Relaxed surfaces of CuGeMg (P4/nmm)

Miller indices refer to the conventional cell with roughly a = 3.9 Å, c = 6.2 Å. A slab's termination, or an adsorbate's site, needn't be the most stable one. Unless it was free, the lattice is the bulk crystal's, which may come from another functional.

A (001) slab (6 Cu, 6 Ge and 6 Mg atoms), relaxed in r2SCAN:
18
Lattice="3.9455 0 0 0 3.9455 0 0 0 30.9549" pbc="T T F"
Mg 2.959 2.959 7.246
Ge 0.986 0.986 7.54
Cu 2.959 0.986 9.196
Cu 0.986 2.959 9.196
Ge 2.959 2.959 10.712
Mg 0.986 0.986 11.203
Mg 2.959 2.959 13.443
Ge 0.986 0.986 13.952
Cu 2.959 0.986 15.477
Cu 0.986 2.959 15.477
Ge 2.959 2.959 17.003
Mg 0.986 0.986 17.512
Mg 2.959 2.959 19.751
Ge 0.986 0.986 20.243
Cu 2.959 0.986 21.759
Cu 0.986 2.959 21.759
Ge 2.959 2.959 23.415
Mg 0.986 0.986 23.709

A (111) slab (10 Cu, 10 Ge and 10 Mg atoms), relaxed in r2SCAN:
30
Lattice="5.5798 0 0 2.7899 6.8774 0 0 0 25.8304" pbc="T T F"
Ge 5.58 0.79 7.118
Mg 2.79 1.237 7.405
Cu 4.088 5.83 7.966
Cu 7.072 5.83 7.966
Mg 5.58 3.352 8.219
Ge 2.79 3.797 8.346
Ge 5.58 6.553 9.74
Mg 5.58 0.236 9.987
Cu 4.147 4.618 10.359
Cu 7.013 4.618 10.359
Mg 2.79 2.227 10.77
Ge 5.58 2.707 11.007
Ge 2.79 5.461 12.286
Mg 5.58 5.862 12.495
Cu 1.424 3.482 12.915
Cu 4.155 3.482 12.915
Mg 5.58 1.102 13.336
Ge 2.79 1.503 13.545
Ge 5.58 4.257 14.823
Mg 2.79 4.737 15.06
Cu 1.433 2.346 15.471
Cu 4.147 2.346 15.471
Mg 5.58 6.728 15.844
Ge 5.58 0.411 16.09
Ge 2.79 3.168 17.484
Mg 5.58 3.612 17.611
Cu 1.492 1.134 17.865
Cu 4.088 1.134 17.865
Mg 2.79 5.727 18.426
Ge 5.58 6.174 18.713

A (101) slab (10 Cu, 10 Ge and 10 Mg atoms), relaxed in r2SCAN:
30
Lattice="3.9455 0 0 0 7.4217 0 0 0 30.54" pbc="T T F"
Mg 2.959 0.037 7.469
Cu 2.959 4.748 8.047
Ge 0.986 6.013 8.43
Ge 2.959 2.427 8.522
Cu 0.986 3.694 9.359
Mg 0.986 0.961 9.992
Mg 2.959 5.498 10.57
Cu 2.959 2.717 11.022
Ge 0.986 3.975 11.895
Ge 2.959 0.393 11.956
Cu 0.986 1.669 12.77
Mg 0.986 6.311 13.34
Mg 2.959 3.371 13.827
Cu 2.959 0.612 14.431
Ge 0.986 1.888 15.264
Ge 2.959 5.694 15.276
Cu 0.986 6.97 16.109
Mg 0.986 4.211 16.713
Mg 2.959 1.272 17.2
Cu 2.959 5.914 17.77
Ge 2.959 3.608 18.645
Ge 0.986 7.19 18.584
Cu 0.986 4.866 19.518
Mg 0.986 2.084 19.97
Mg 2.959 6.622 20.548
Cu 2.959 3.889 21.181
Ge 0.986 5.156 22.018
Ge 2.959 1.57 22.11
Cu 0.986 2.834 22.493
Mg 0.986 0.124 23.071

A (112) slab (10 Cu, 10 Ge and 10 Mg atoms), relaxed in r2SCAN:
30
Lattice="5.5798 0 0 0 8.4053 0 0 0 23.2765" pbc="T T F"
Ge 2.79 6.818 7.303
Mg 0 2.536 7.357
Ge 2.79 2.785 7.446
Cu 1.475 4.831 7.511
Cu 4.105 4.831 7.511
Mg 0 7.127 7.773
Mg 2.79 0.437 9.109
Ge 0 0.803 9.535
Ge 0 4.835 9.473
Cu 1.441 2.823 9.665
Cu 4.139 2.823 9.665
Mg 2.79 5.282 9.855
Mg 0 6.977 11.256
Cu 1.409 0.997 11.638
Cu 4.171 0.997 11.638
Ge 2.79 7.329 11.565
Ge 2.79 3.07 11.712
Mg 0 3.422 12.021
Mg 2.79 5.118 13.421
Cu 1.441 7.576 13.612
Cu 4.139 7.576 13.612
Ge 0 1.191 13.742
Ge 0 5.564 13.804
Mg 2.79 1.557 14.168
Mg 0 3.272 15.503
Cu 1.475 5.568 15.765
Cu 4.105 5.568 15.765
Ge 2.79 7.614 15.83
Mg 0 7.863 15.919
Ge 2.79 3.581 15.973
